Relaxed crystal structures

TeO2 (P212121), relaxed in r2SCAN+rVV10:
{"group": "P2_12_12_1", "cell": {"a": 4.439, "b": 4.346, "c": 9.893}, "sites": [["Te", "4a", 0.3117, 0.1485, 0.1357], ["O", "4a", 0.4097, 0.5509, 0.1994], ["O", "4a", 0.6436, 0.0743, 0.0236]]}

TeO2 (Pna21), relaxed in r2SCAN+rVV10:
{"group": "Pna2_1", "cell": {"a": 4.35, "b": 10.321, "c": 4.615}, "sites": [["Te", "4a", 0.8745, 0.1175, 0], ["O", "4a", 0.2772, 0.1877, 0.0681], ["O", "4a", 0.8426, 0.0537, 0.3778]]}
